Relaxed structures from a DFT study of N on O's site in amorphous In-Ga-Zn oxide (In:Ga:Zn = 5:1:3)

They can include metastable forms and reference structures, such as a clean host or a free molecule. Learned potentials proposed many of the starting structures, and made any amorphous part.

A periodic cell (Ga8In40O96Zn24), relaxed in r2SCAN:
168
Lattice="13.0195 0 0 0 13.0195 0 0 0 13.0195" pbc="T T T"
In 1.251 1.2 0.207
In 12.803 6.37 0.199
O 0.601 8.431 0.174
O 7.025 8.069 0.275
Zn 6.863 12.475 0.293
O 11.105 7.436 0.398
In 9.023 7.459 0.426
In 2.798 8.658 0.35
O 5.362 0.756 0.516
O 9.578 2.441 0.52
O 12.235 0.622 0.583
In 3.802 12.227 0.632
In 7.927 3.917 0.723
In 5.597 6.619 0.704
O 5.759 4.421 0.804
Ga 6.191 9.638 0.783
In 11.632 2.868 0.861
O 2.542 10.675 0.87
In 11.863 9.248 1.34
O 0.652 2.842 1.361
O 4.732 8.729 1.428
Zn 9.321 10.884 1.427
Zn 9.327 0.736 1.541
In 1.945 4.524 1.542
O 7.248 10.887 1.729
O 2.473 0.554 1.816
O 9.588 9.029 1.926
O 0.274 5.81 2.154
Zn 4.488 1.275 2.333
O 3.281 2.997 2.257
Zn 12.308 12.694 2.314
O 10.368 12.242 2.389
O 8.854 6.344 2.545
O 2.216 8.425 2.545
O 12.933 10.84 2.477
O 11.057 3.715 2.686
Zn 1.905 10.424 2.677
O 7.902 3.974 2.754
O 5.707 6.37 2.809
In 4.822 4.351 2.857
O 3.123 5.723 2.858
O 4.722 12.345 2.921
O 8.299 0.618 3.124
Ga 1.854 1.985 3.205
Zn 0.741 7.451 3.273
In 4.087 7.799 3.316
O 11.997 8.453 3.333
O 5.595 2.409 3.433
Ga 9.606 4.611 3.393
O 0.255 0.937 3.51
In 10.011 7.788 3.592
In 6.253 11.147 3.633
Zn 7.329 6.032 3.712
In 12.522 4.705 3.88
In 7.607 2.254 4.012
O 1.28 3.631 4.015
Zn 9.391 12.274 4.15
O 5.437 9.32 4.216
O 10.742 5.87 4.309
O 2.455 10.828 4.431
Zn 3.306 12.457 4.382
In 12.344 10.339 4.46
O 3.019 1.314 4.658
O 9.131 3.524 4.915
O 0.684 6.332 4.883
O 4.365 4.358 5.02
In 2.45 5.204 4.952
O 7.576 11.883 5.036
O 10.395 10.794 5.141
Ga 12.812 0.669 5.234
O 3.88 7.138 5.335
O 10.927 0.71 5.446
O 9.086 7.97 5.449
In 4.718 2.348 5.464
O 7.037 5.657 5.573
O 0.534 9.213 5.66
O 0.023 11.953 5.791
O 6.762 2.36 5.927
Zn 10.417 2.483 5.927
O 11.778 3.978 5.948
Zn 5.155 5.829 6.157
Zn 10.77 5.773 6.23
In 4.964 8.843 6.174
Zn 0.426 7.508 6.423
O 0.604 1.734 6.53
In 1.76 10.655 6.487
In 7.844 3.983 6.675
O 3.228 12.26 6.671
Zn 7.952 7.021 6.816
In 10.215 8.932 6.844
Ga 7.261 11.916 6.841
O 1.595 4.565 6.912
In 10.898 12.113 6.861
Ga 0.149 3.467 7.029
O 6.094 10.496 7.129
O 11.591 7.238 7.231
In 2.387 0.987 7.284
O 3.975 2.261 7.403
O 9.245 5.399 7.394
O 6.177 7.649 7.416
O 3.442 9.564 7.382
O 9.335 2.547 7.592
O 11.459 10.236 7.64
O 8.92 11.899 7.721
O 6.389 0.235 7.766
O 4.452 5.41 7.914
Zn 4.445 11.315 7.877
O 1.246 7.558 8.217
Zn 7.749 1.581 8.251
O 8.757 8.368 8.307
O 11.988 12.836 8.502
O 12.221 3.193 8.645
O 6.894 3.449 8.631
In 2.144 5.611 8.613
Zn 6.883 9.296 8.59
In 10.304 4.089 8.743
O 1.428 10.675 8.746
In 4.766 3.534 8.875
O 1.736 0.724 9.283
In 5.36 6.773 9.341
In 12.332 7.172 9.263
In 2.782 8.8 9.267
In 12.366 10.914 9.318
Zn 5.71 0.289 9.594
Ga 8.679 11.844 9.615
In 12.564 1.367 9.689
O 7.418 6.33 9.742
O 5.124 8.859 9.723
O 2.79 3.919 9.765
Ga 8.972 7.291 9.818
O 4.357 11.831 9.766
O 0.384 5.542 9.908
O 10.474 6.099 9.875
O 7.285 10.708 9.9
O 7.951 0.539 10.009
O 3.262 6.81 9.973
O 4.856 1.859 10.367
O 12.151 8.959 10.373
O 10.278 11.305 10.398
In 2.25 11.803 10.4
O 9.356 3.59 10.53
In 7.374 4.417 10.533
In 2.712 2.006 10.682
O 5.305 4.877 10.706
Zn 5.518 10.471 10.751
O 10.974 1.119 11.076
Zn 0.317 4.176 11.229
O 2.452 9.668 11.19
O 0.14 11.57 11.225
O 0.646 2.257 11.336
Zn 10.403 9.558 11.303
O 9.152 8.191 11.39
In 8.992 1.606 11.527
In 3.3 5.25 11.512
Zn 10.214 5.085 11.614
Zn 0.526 9.602 11.653
O 2.674 0.161 11.988
O 7.238 2.829 12.038
In 11.31 12.367 12.097
O 3.269 3.211 12.413
In 5.213 2.61 12.454
O 11.788 4.514 12.507
O 1.442 5.249 12.597
O 8.555 5.504 12.574
O 5.545 11.004 12.659
O 3.761 6.801 12.852
O 8.686 12.869 12.892
O 10.853 10.541 13.013

A periodic cell (Ga8In40NO95Zn24, charge +1), relaxed in r2SCAN:
168
Lattice="13.0195 0 0 0 13.0195 0 0 0 13.0195" pbc="T T T"
In 1.353 1.44 0.093
Zn 6.616 12.433 0.146
In 12.79 6.321 0.241
O 0.603 8.323 0.155
O 9.481 12.099 0.248
O 7.012 8.069 0.339
In 2.734 8.595 0.3
O 9.618 2.588 0.428
In 9.02 7.446 0.434
O 5.198 0.739 0.514
O 12.345 0.644 0.639
O 11.075 7.342 0.597
In 3.615 12.234 0.635
In 7.903 3.942 0.686
In 5.584 6.581 0.71
O 5.735 4.374 0.818
Ga 6.052 9.592 0.776
In 11.658 2.835 0.9
O 2.472 10.601 0.898
Zn 8.987 1.045 1.41
O 0.675 2.913 1.383
O 4.646 8.653 1.43
In 11.913 9.211 1.365
Zn 8.923 10.718 1.397
In 1.97 4.538 1.584
O 2.174 0.426 1.785
O 7.029 10.836 1.8
O 9.664 9.13 1.921
O 0.305 5.814 2.199
Zn 0.241 12.752 2.166
O 3.356 2.849 2.269
Zn 4.612 1.233 2.377
O 12.922 10.897 2.498
O 8.849 6.404 2.582
O 2.197 8.35 2.574
O 11.098 3.728 2.707
O 7.991 3.93 2.716
Zn 1.937 10.305 2.721
O 5.731 6.326 2.812
In 4.882 4.277 2.877
O 3.196 5.643 2.864
O 4.607 12.346 2.93
O 8.866 0.727 3.205
Ga 1.934 2.025 3.303
Zn 0.708 7.441 3.336
In 4.065 7.707 3.316
Ga 9.649 4.652 3.372
O 12.006 8.505 3.372
O 5.755 2.339 3.456
O 0.351 1.039 3.611
In 10.044 7.818 3.623
Zn 7.343 6.092 3.747
In 6.061 11.082 3.69
In 12.564 4.697 3.901
In 7.763 2.247 4.042
O 1.366 3.683 4.007
O 5.375 9.232 4.243
O 10.78 5.904 4.305
Zn 9.292 12.296 4.299
O 2.427 10.818 4.448
In 12.368 10.401 4.475
Zn 3.268 12.454 4.471
O 3.104 1.327 4.715
O 9.181 3.603 4.928
O 0.721 6.313 4.926
O 4.439 4.294 5.022
In 2.509 5.193 5.006
O 10.386 10.95 4.964
O 7.405 12.043 4.96
Ga 12.807 0.699 5.283
O 3.871 7.057 5.35
O 10.941 0.774 5.483
In 4.854 2.297 5.504
O 9.119 8.032 5.484
O 7.059 5.687 5.591
O 0.511 9.214 5.665
O 0.032 11.976 5.8
O 6.903 2.322 5.95
Zn 10.458 2.543 5.958
O 11.834 4.005 5.956
Zn 5.184 5.781 6.173
Zn 10.804 5.756 6.223
In 4.922 8.779 6.211
Zn 0.458 7.509 6.437
O 0.634 1.765 6.546
In 1.743 10.643 6.514
O 3.236 12.25 6.644
In 7.894 4.031 6.688
Zn 7.963 7.049 6.84
Ga 7.194 11.937 6.803
In 10.848 12.149 6.828
O 1.65 4.539 6.933
In 10.26 8.816 6.984
Ga 0.176 3.481 7.078
O 6.079 10.482 7.071
In 2.436 1.014 7.226
O 11.636 7.189 7.27
O 4.039 2.265 7.407
O 9.277 5.456 7.41
O 3.429 9.543 7.398
O 6.197 7.662 7.451
O 11.45 10.277 7.525
O 9.356 2.6 7.599
O 8.869 11.885 7.644
O 6.321 0.255 7.704
O 4.466 5.437 7.928
Zn 4.436 11.296 7.861
Zn 7.724 1.603 8.153
O 1.271 7.553 8.219
O 8.759 8.365 8.385
O 11.931 12.857 8.449
O 6.903 3.489 8.602
In 2.18 5.625 8.609
Zn 6.868 9.316 8.583
O 12.222 3.191 8.663
O 1.415 10.669 8.698
In 10.331 4.129 8.763
In 4.789 3.556 8.875
O 1.75 0.724 9.203
In 12.371 7.159 9.3
In 2.736 8.807 9.302
In 12.35 10.938 9.251
In 5.352 6.794 9.379
Zn 5.729 0.286 9.559
Ga 8.679 11.85 9.566
In 12.563 1.321 9.68
O 5.092 8.874 9.723
O 4.343 11.845 9.736
O 2.818 3.923 9.754
O 7.402 6.356 9.807
O 7.96 0.563 9.885
O 0.415 5.524 9.889
O 10.481 6.109 9.933
Ga 8.972 7.291 9.9
O 7.245 10.754 9.863
O 3.263 6.814 10.002
O 4.882 1.859 10.345
O 12.165 8.988 10.264
O 10.262 11.318 10.373
In 2.231 11.815 10.353
O 9.343 3.607 10.518
In 7.36 4.417 10.529
In 2.738 1.979 10.573
O 5.292 4.851 10.738
Zn 5.479 10.488 10.723
O 0.174 11.77 11.039
O 11.006 1.12 11.113
O 0.67 2.285 11.246
Zn 0.3 4.182 11.216
O 2.34 9.685 11.205
Zn 10.458 9.578 11.254
In 9.007 1.624 11.414
O 9.186 8.237 11.449
In 3.267 5.217 11.509
Zn 10.211 5.042 11.658
Zn 0.374 9.718 11.742
O 2.672 0.179 11.944
O 7.214 2.82 12.024
In 11.425 12.381 12.155
In 5.182 2.597 12.428
O 3.198 3.107 12.409
O 11.802 4.496 12.515
O 1.447 5.211 12.619
O 8.526 5.531 12.553
O 5.411 10.942 12.647
O 11.575 10.347 12.715
O 3.759 6.749 12.847
N 8.367 0.059 12.898

A periodic cell (Ga8In40NO95Zn24, charge +1), relaxed in HSE06:
168
Lattice="13.0195 0 0 0 13.0195 0 0 0 13.0195" pbc="T T T"
In 1.269 1.374 0.082
O 0.622 8.325 0.165
O 9.455 12.078 0.226
Zn 6.617 12.44 0.15
In 12.803 6.33 0.252
In 2.747 8.584 0.315
O 9.62 2.602 0.432
In 9.038 7.45 0.429
O 7.026 8.06 0.362
O 5.182 0.737 0.516
O 12.304 0.621 0.646
O 11.091 7.35 0.586
In 3.599 12.257 0.622
In 7.9 3.962 0.675
In 5.583 6.593 0.723
O 5.744 4.397 0.814
Ga 6.057 9.585 0.779
In 11.646 2.873 0.901
O 2.537 10.587 0.899
O 0.657 2.9 1.33
Zn 9.011 1.063 1.432
O 4.662 8.636 1.439
In 11.91 9.212 1.36
Zn 8.912 10.697 1.388
In 1.955 4.51 1.575
O 2.152 0.41 1.76
O 7.027 10.812 1.821
O 9.674 9.117 1.92
O 0.306 5.799 2.193
Zn 0.217 12.756 2.188
O 3.335 2.845 2.254
Zn 4.609 1.226 2.4
O 12.918 10.892 2.495
O 8.863 6.406 2.617
O 2.216 8.348 2.579
O 11.108 3.74 2.712
O 8.017 3.934 2.693
Zn 1.94 10.303 2.71
O 3.184 5.634 2.834
O 5.718 6.319 2.817
In 4.854 4.28 2.852
O 4.618 12.343 2.965
O 8.838 0.753 3.227
Ga 1.943 2.024 3.314
Zn 0.711 7.433 3.314
In 4.07 7.702 3.32
O 5.749 2.38 3.431
Ga 9.66 4.664 3.372
O 12.015 8.511 3.359
O 0.374 1.031 3.634
In 10.066 7.816 3.626
Zn 7.333 6.085 3.745
In 6.066 11.074 3.696
In 12.568 4.704 3.906
In 7.745 2.288 4.028
O 1.36 3.688 3.988
O 10.802 5.906 4.307
O 5.334 9.255 4.26
Zn 9.273 12.32 4.325
In 12.378 10.417 4.469
O 2.339 10.854 4.451
Zn 3.266 12.446 4.484
O 3.14 1.333 4.68
O 9.173 3.617 4.921
O 0.738 6.321 4.915
O 10.414 10.993 4.949
O 4.416 4.306 5.001
In 2.501 5.191 4.991
O 7.398 12.011 4.973
Ga 12.822 0.703 5.307
O 3.872 7.06 5.341
O 10.965 0.792 5.514
In 4.84 2.328 5.492
O 9.166 8.035 5.49
O 7.062 5.678 5.598
O 0.451 9.238 5.718
O 0.015 11.981 5.82
O 6.877 2.355 5.916
O 11.85 4 5.948
Zn 10.452 2.558 5.951
Zn 10.808 5.745 6.224
Zn 5.179 5.78 6.162
In 4.91 8.776 6.22
Zn 0.472 7.51 6.438
In 1.719 10.653 6.52
O 0.674 1.771 6.55
O 3.214 12.257 6.649
In 7.89 4.022 6.688
Zn 7.968 7.051 6.821
Ga 7.19 11.935 6.816
In 10.857 12.152 6.831
O 1.638 4.559 6.93
In 10.286 8.782 7.013
Ga 0.182 3.478 7.079
O 6.066 10.488 7.075
In 2.448 1.012 7.271
O 11.651 7.17 7.285
O 4.037 2.271 7.395
O 9.283 5.431 7.407
O 6.194 7.662 7.432
O 3.409 9.537 7.391
O 9.345 2.607 7.592
O 11.387 10.29 7.571
O 8.87 11.925 7.642
O 6.339 0.266 7.713
O 4.48 5.426 7.926
Zn 4.412 11.277 7.858
Zn 7.745 1.595 8.189
O 1.281 7.542 8.228
O 8.764 8.335 8.38
O 11.94 12.859 8.458
O 12.203 3.179 8.649
O 6.892 3.478 8.595
In 2.18 5.616 8.614
Zn 6.868 9.309 8.573
O 1.408 10.684 8.692
In 10.318 4.115 8.765
In 4.779 3.553 8.873
O 1.761 0.737 9.23
In 12.384 7.143 9.302
In 2.739 8.796 9.299
In 12.355 10.941 9.251
In 5.358 6.781 9.365
Zn 5.688 0.289 9.538
Ga 8.685 11.853 9.561
In 12.547 1.326 9.685
O 5.098 8.856 9.708
O 4.329 11.833 9.733
O 2.82 3.923 9.753
O 7.401 6.339 9.816
O 7.252 10.756 9.841
O 7.986 0.563 9.909
O 0.419 5.515 9.885
O 10.484 6.094 9.921
Ga 8.971 7.269 9.899
O 3.274 6.805 9.983
O 12.176 8.974 10.248
O 4.867 1.858 10.348
In 2.219 11.814 10.348
O 10.26 11.312 10.374
O 9.331 3.598 10.518
In 7.351 4.395 10.503
In 2.731 1.999 10.605
O 5.298 4.849 10.709
Zn 5.49 10.476 10.709
O 0.168 11.759 11.041
O 11 1.101 11.116
O 0.662 2.283 11.248
Zn 0.322 4.195 11.242
Zn 10.471 9.564 11.237
O 2.339 9.689 11.179
In 9.009 1.612 11.441
O 9.198 8.22 11.442
In 3.29 5.229 11.507
Zn 10.213 5.039 11.648
Zn 0.379 9.701 11.732
O 2.646 0.182 11.944
O 7.211 2.83 12.032
In 11.404 12.357 12.145
In 5.188 2.595 12.426
O 3.239 3.157 12.389
O 11.81 4.516 12.518
O 1.467 5.235 12.627
O 8.559 5.541 12.579
O 5.447 10.929 12.639
O 11.576 10.335 12.712
O 3.793 6.782 12.809
N 8.387 0.055 12.935

A periodic cell (Ga8In40O96Zn24), relaxed in HSE06:
168
Lattice="13.0195 0 0 0 13.0195 0 0 0 13.0195" pbc="T T T"
In 1.232 1.197 0.198
In 12.807 6.372 0.214
O 0.613 8.429 0.176
O 7.032 8.055 0.302
Zn 6.833 12.456 0.292
O 11.12 7.445 0.407
In 9.038 7.464 0.433
In 2.801 8.639 0.379
O 5.33 0.751 0.508
O 9.584 2.454 0.511
O 12.238 0.608 0.57
In 3.775 12.238 0.612
In 7.922 3.926 0.711
In 5.594 6.621 0.712
O 5.759 4.431 0.795
Ga 6.186 9.624 0.788
In 11.62 2.89 0.865
O 2.577 10.653 0.876
O 0.631 2.843 1.329
In 11.864 9.25 1.344
O 4.738 8.706 1.44
Zn 9.323 10.873 1.435
Zn 9.311 0.742 1.542
In 1.917 4.516 1.556
O 7.233 10.869 1.742
O 2.463 0.552 1.789
O 9.599 9.019 1.932
O 3.259 2.996 2.237
O 0.267 5.809 2.159
Zn 4.484 1.262 2.349
Zn 12.299 12.694 2.309
O 10.354 12.247 2.371
O 12.924 10.836 2.487
O 8.862 6.356 2.592
O 2.228 8.416 2.556
O 11.064 3.737 2.685
O 7.921 3.987 2.733
Zn 1.899 10.417 2.677
In 4.792 4.348 2.833
O 5.687 6.352 2.808
O 3.108 5.713 2.852
O 4.729 12.339 2.938
O 8.345 0.675 3.165
Ga 1.858 1.975 3.201
Zn 0.737 7.45 3.277
In 4.091 7.791 3.327
O 11.999 8.466 3.333
O 5.592 2.438 3.409
Ga 9.615 4.632 3.391
O 0.268 0.927 3.519
In 10.027 7.793 3.605
In 6.24 11.127 3.637
Zn 7.311 6.019 3.709
In 12.522 4.71 3.886
In 7.594 2.297 3.999
O 1.272 3.634 3.993
Zn 9.389 12.288 4.148
O 5.418 9.32 4.233
O 10.763 5.878 4.315
O 2.424 10.838 4.437
Zn 3.313 12.448 4.391
In 12.343 10.353 4.47
O 3.056 1.32 4.612
O 9.124 3.55 4.908
In 2.439 5.189 4.942
O 0.699 6.333 4.887
O 4.345 4.363 5.003
O 7.556 11.869 5.026
O 10.416 10.85 5.128
Ga 12.829 0.672 5.248
O 3.889 7.144 5.333
In 4.71 2.368 5.45
O 10.961 0.737 5.482
O 9.136 7.983 5.47
O 7.037 5.657 5.581
O 0.499 9.232 5.695
O 0.028 11.959 5.802
O 6.743 2.398 5.897
Zn 10.411 2.503 5.918
O 11.795 3.979 5.945
Zn 5.146 5.823 6.149
Zn 10.776 5.765 6.234
In 4.96 8.837 6.184
Zn 0.445 7.512 6.433
O 0.645 1.743 6.527
In 1.752 10.663 6.485
In 7.845 3.984 6.673
O 3.215 12.27 6.671
Zn 7.954 7.026 6.804
Ga 7.258 11.916 6.832
O 1.588 4.575 6.918
In 10.242 8.887 6.903
In 10.893 12.123 6.86
Ga 0.153 3.462 7.035
O 6.091 10.497 7.125
In 2.399 0.985 7.314
O 11.611 7.22 7.258
O 3.972 2.267 7.386
O 9.251 5.386 7.397
O 6.179 7.652 7.413
O 3.434 9.559 7.379
O 9.324 2.563 7.583
O 11.414 10.256 7.657
O 8.914 11.928 7.715
O 6.398 0.24 7.757
O 4.466 5.404 7.916
Zn 4.435 11.304 7.866
O 1.26 7.547 8.232
Zn 7.761 1.576 8.262
O 8.761 8.343 8.325
O 11.986 12.836 8.509
O 12.202 3.18 8.635
O 6.88 3.443 8.617
In 2.146 5.602 8.621
Zn 6.881 9.296 8.588
In 10.292 4.08 8.746
O 1.421 10.69 8.729
In 4.755 3.531 8.867
O 1.742 0.729 9.291
In 5.365 6.761 9.335
In 12.347 7.153 9.276
In 2.794 8.786 9.262
In 12.374 10.914 9.304
Zn 5.689 0.288 9.57
Ga 8.682 11.85 9.608
In 12.55 1.368 9.69
O 5.127 8.84 9.716
O 2.793 3.916 9.764
O 7.415 6.315 9.77
Ga 8.97 7.27 9.838
O 4.348 11.824 9.757
O 0.392 5.532 9.907
O 10.478 6.087 9.875
O 7.284 10.719 9.887
O 7.972 0.546 10.01
O 3.273 6.797 9.964
O 4.846 1.857 10.359
O 12.159 8.948 10.352
O 10.273 11.305 10.402
In 2.244 11.797 10.385
O 9.341 3.588 10.525
In 7.357 4.388 10.503
In 2.708 2.01 10.686
O 5.304 4.868 10.687
Zn 5.518 10.464 10.74
O 10.97 1.102 11.078
O 2.452 9.674 11.155
O 0.137 11.553 11.207
O 0.646 2.253 11.324
Zn 0.33 4.181 11.253
Zn 10.415 9.556 11.297
O 9.168 8.181 11.398
In 8.994 1.599 11.538
In 3.312 5.251 11.512
Zn 10.211 5.077 11.615
Zn 0.539 9.582 11.635
O 2.647 0.153 11.978
O 7.233 2.839 12.037
In 11.333 12.354 12.084
In 5.216 2.601 12.444
O 3.29 3.219 12.388
O 11.795 4.527 12.512
O 1.456 5.261 12.614
O 8.593 5.513 12.619
O 5.54 10.982 12.661
O 3.78 6.815 12.831
O 8.64 12.901 12.902
O 10.866 10.541 13.012

A periodic cell (Ga8In40NO95Zn24, net moment 1 μB), relaxed in r2SCAN:
168
Lattice="13.0195 0 0 0 13.0195 0 0 0 13.0195" pbc="T T T"
O 10.835 10.554 0.004
In 1.243 1.2 0.216
In 12.795 6.366 0.206
O 0.593 8.428 0.185
O 7.016 8.058 0.277
Zn 6.847 12.479 0.254
O 11.098 7.433 0.402
In 9.016 7.455 0.43
In 2.791 8.649 0.36
O 5.345 0.75 0.529
O 9.562 2.391 0.545
O 12.222 0.623 0.607
In 7.924 3.896 0.724
In 5.592 6.606 0.709
In 3.788 12.224 0.65
O 5.755 4.407 0.812
Ga 6.184 9.627 0.797
In 11.623 2.862 0.86
O 2.539 10.665 0.884
In 11.849 9.25 1.343
O 0.643 2.842 1.368
O 4.724 8.717 1.435
In 1.944 4.514 1.544
Zn 9.3 10.887 1.454
Zn 9.405 0.69 1.58
O 2.455 0.546 1.83
O 7.233 10.853 1.761
O 9.587 9.026 1.93
O 0.271 5.802 2.158
Zn 4.485 1.267 2.349
O 3.28 2.984 2.271
Zn 12.332 12.68 2.331
O 12.944 10.826 2.484
O 10.401 12.192 2.459
O 8.846 6.342 2.553
O 2.211 8.412 2.554
O 11.048 3.714 2.682
Zn 1.908 10.409 2.693
O 7.899 3.968 2.754
O 5.7 6.358 2.815
In 4.821 4.339 2.867
O 3.12 5.708 2.865
O 4.709 12.338 2.936
O 8.353 0.628 3.145
Ga 1.853 1.978 3.223
Zn 0.73 7.442 3.277
In 4.079 7.782 3.323
O 11.991 8.449 3.335
O 5.599 2.397 3.448
Ga 9.6 4.614 3.391
O 0.253 0.934 3.528
In 10.006 7.786 3.596
In 6.23 11.12 3.64
Zn 7.323 6.037 3.72
In 12.518 4.697 3.882
In 7.613 2.251 4.017
O 1.275 3.624 4.028
O 5.419 9.297 4.23
Zn 9.388 12.253 4.187
O 10.742 5.867 4.308
O 2.453 10.815 4.449
Zn 3.299 12.449 4.404
In 12.335 10.333 4.462
O 3.019 1.308 4.675
O 9.128 3.532 4.917
O 0.678 6.327 4.889
O 4.364 4.347 5.029
In 2.447 5.198 4.961
O 7.562 11.873 5.03
Ga 12.8 0.665 5.249
O 10.388 10.759 5.178
O 3.861 7.123 5.344
O 10.916 0.702 5.463
In 4.725 2.338 5.478
O 9.079 7.957 5.451
O 7.026 5.66 5.578
O 0.514 9.214 5.68
O 0.009 11.946 5.799
O 6.774 2.349 5.941
Zn 10.408 2.48 5.93
O 11.77 3.976 5.949
Zn 5.144 5.822 6.168
Zn 10.764 5.778 6.229
In 4.94 8.831 6.187
Zn 0.418 7.501 6.428
O 0.595 1.731 6.543
In 1.748 10.651 6.502
In 7.843 3.995 6.675
O 3.214 12.256 6.682
Zn 7.942 7.027 6.823
In 10.206 8.939 6.839
Ga 7.242 11.905 6.833
O 1.59 4.565 6.92
In 10.897 12.104 6.879
Ga 0.143 3.469 7.03
O 6.082 10.483 7.129
O 11.582 7.242 7.235
In 2.384 0.989 7.289
O 3.972 2.263 7.411
O 9.242 5.405 7.399
O 6.162 7.64 7.425
O 3.429 9.563 7.398
O 9.324 2.551 7.591
O 6.345 0.218 7.743
O 11.433 10.232 7.683
O 8.903 11.894 7.708
O 4.433 5.413 7.924
Zn 4.443 11.32 7.884
Zn 7.706 1.585 8.195
O 1.235 7.56 8.226
O 8.744 8.372 8.307
O 11.985 12.835 8.513
O 12.22 3.201 8.649
O 6.879 3.458 8.623
In 2.131 5.613 8.623
Zn 6.87 9.295 8.597
In 10.3 4.09 8.74
O 1.418 10.677 8.762
In 4.754 3.539 8.884
O 1.735 0.727 9.29
In 12.32 7.183 9.27
In 2.771 8.801 9.282
In 12.361 10.919 9.34
In 5.349 6.774 9.351
Zn 5.716 0.29 9.598
Ga 8.659 11.851 9.597
In 12.574 1.374 9.686
O 5.115 8.86 9.734
O 2.777 3.919 9.775
O 7.41 6.334 9.751
Ga 8.964 7.298 9.821
O 4.352 11.834 9.776
O 0.37 5.55 9.918
O 10.465 6.103 9.879
O 7.269 10.714 9.902
O 7.924 0.551 9.954
O 3.25 6.812 9.986
O 4.852 1.86 10.373
O 12.139 8.965 10.392
O 10.246 11.328 10.418
In 2.245 11.804 10.411
O 9.349 3.593 10.527
In 7.364 4.417 10.529
In 2.71 2.005 10.694
O 5.297 4.882 10.71
Zn 5.507 10.473 10.761
O 10.996 1.151 11.071
Zn 0.307 4.174 11.231
O 2.443 9.67 11.203
O 0.126 11.578 11.245
O 0.65 2.259 11.347
Zn 10.387 9.572 11.314
O 9.145 8.195 11.394
In 8.989 1.607 11.476
In 3.291 5.247 11.519
Zn 10.208 5.093 11.612
Zn 0.516 9.61 11.672
O 2.667 0.159 12.001
O 7.234 2.832 12.029
In 11.288 12.393 12.108
O 3.268 3.212 12.425
In 5.211 2.605 12.462
O 11.774 4.506 12.511
O 1.432 5.244 12.602
O 8.555 5.493 12.588
O 5.542 11.003 12.674
O 3.752 6.79 12.864
N 8.693 12.886 12.895
